Relaxed structures: R-3m RbLaO2(10-14) on P63mc MgTe(11-20)

2 cells of RbLaO2(10-14) on 1 of MgTe(11-20), with [1-210] along [0001]; the film is strained by +1.3% and −0.1% in the plane and −0.3% along its normal. The learned potential PET-MAD placed the film on the substrate, for up to three pairs of terminations. DFT then relaxed up to 6 Å on each side of the interface, with the rest of the substrate held and the rest of the film rigid, and the same atoms of each slab alone.

The interface (14 La, 16 Mg, 28 O, 14 Rb and 16 Te atoms), relaxed in r2SCAN+rVV10:
88
Lattice="7.4361 0 0 0 7.8884 0 0 0 50.4" pbc="T T F"
Te 4.574 1.471 7.608
Te 0.86 6.427 7.611
Mg 7.114 0.871 8.329
Mg 3.399 7.025 8.331
Mg 3.771 2.609 9.994
Mg 0.056 5.284 9.992
Te 0.951 2.617 10.065
Te 4.671 5.275 10.062
Mg 0.02 1.315 12.341
Te 4.665 1.315 12.341
Te 0.947 6.574 12.341
Mg 3.738 6.574 12.341
Te 0.947 2.63 14.618
Mg 3.738 2.63 14.618
Mg 0.02 5.259 14.618
Te 4.665 5.259 14.618
Mg 0.02 1.315 16.895
Te 4.665 1.315 16.895
Te 0.947 6.574 16.895
Mg 3.738 6.574 16.895
Te 0.988 2.654 19.105
Te 4.705 5.237 19.111
Mg 3.78 2.606 19.227
Mg 0.062 5.282 19.224
Mg 0.013 1.284 21.29
Mg 3.737 6.61 21.298
Te 4.668 1.335 21.57
Te 0.952 6.559 21.564
Te 0.939 2.526 23.522
Te 4.657 5.367 23.541
Mg 3.685 2.764 23.847
Mg 7.421 5.124 23.833
Rb 2.418 7.482 25.517
Rb 6.172 0.388 25.56
O 3.902 2.479 25.77
O 0.211 5.412 25.761
La 5.568 4.056 26.533
La 1.795 3.809 26.583
O 7.289 2.592 26.847
O 3.583 5.386 26.951
O 5.583 4.28 28.946
Rb 3.76 1.682 29.002
O 1.764 4.192 28.979
La 3.671 5.779 29.219
Rb 7.407 1.83 29.329
La 7.411 5.827 29.33
O 1.798 7.366 29.519
O 5.582 7.359 29.517
O 3.689 5.978 31.695
O 7.407 5.978 31.695
Rb 1.828 3.647 31.931
Rb 5.546 3.647 31.931
La 1.829 7.589 31.929
La 5.547 7.589 31.929
O 3.686 1.313 32.164
O 7.404 1.313 32.164
O 1.83 7.782 34.374
O 5.548 7.782 34.374
La 3.688 1.505 34.608
La 7.406 1.505 34.608
Rb 3.688 5.451 34.609
Rb 7.406 5.451 34.609
O 1.827 3.117 34.842
O 5.545 3.117 34.842
O 3.689 1.698 37.052
O 7.407 1.698 37.052
La 1.829 3.308 37.286
La 5.547 3.308 37.286
Rb 1.828 7.255 37.288
Rb 5.546 7.255 37.288
O 3.686 4.921 37.521
O 7.404 4.921 37.521
O 1.831 3.491 39.732
O 5.549 3.491 39.732
Rb 3.69 1.191 39.931
Rb 7.408 1.191 39.931
La 3.685 5.064 39.998
La 7.403 5.064 39.998
O 1.827 6.695 40.215
O 5.545 6.695 40.215
O 3.69 5.309 42.362
O 7.408 5.309 42.362
La 1.824 6.984 42.539
La 5.542 6.984 42.539
O 3.684 0.552 42.648
O 7.403 0.552 42.648
Rb 1.833 2.971 42.833
Rb 5.551 2.971 42.833

The strained slab of R-3m RbLaO2(10-14) alone (14 La, 28 O and 14 Rb atoms), relaxed in r2SCAN+rVV10:
56
Lattice="7.4361 0 0 0 7.8884 0 0 0 30.24" pbc="T T F"
Rb 1.83 0.009 6.945
Rb 5.548 0.009 6.945
O 3.688 2.426 7.073
O 7.406 2.426 7.073
La 1.829 3.891 7.188
La 5.547 3.891 7.188
O 3.688 5.543 7.348
O 7.406 5.543 7.348
O 1.829 4.161 9.502
O 5.547 4.161 9.502
La 3.688 5.798 9.737
La 7.406 5.798 9.737
Rb 3.69 1.808 9.802
Rb 7.408 1.808 9.802
O 1.83 7.367 9.98
O 5.548 7.367 9.98
O 3.689 5.951 12.208
O 7.408 5.951 12.208
Rb 1.829 3.62 12.443
Rb 5.547 3.62 12.443
La 1.829 7.562 12.442
La 5.547 7.562 12.442
O 3.687 1.286 12.676
O 7.405 1.286 12.676
O 1.83 7.755 14.886
O 5.548 7.755 14.886
La 3.688 1.477 15.12
La 7.406 1.477 15.12
Rb 3.688 5.423 15.122
Rb 7.406 5.423 15.122
O 1.828 3.09 15.355
O 5.546 3.09 15.355
O 3.689 1.67 17.565
O 7.408 1.67 17.565
La 1.829 3.281 17.799
La 5.547 3.281 17.799
Rb 1.829 7.227 17.8
Rb 5.547 7.227 17.8
O 3.687 4.893 18.033
O 7.405 4.893 18.033
O 1.832 3.463 20.244
O 5.55 3.463 20.244
Rb 3.691 1.164 20.444
Rb 7.409 1.164 20.444
La 3.686 5.037 20.51
La 7.404 5.037 20.51
O 1.827 6.667 20.727
O 5.546 6.667 20.727
O 3.69 5.282 22.875
O 7.409 5.282 22.875
La 1.825 6.957 23.052
La 5.543 6.957 23.052
O 3.685 0.525 23.161
O 7.403 0.525 23.161
Rb 1.834 2.943 23.345
Rb 5.552 2.943 23.345
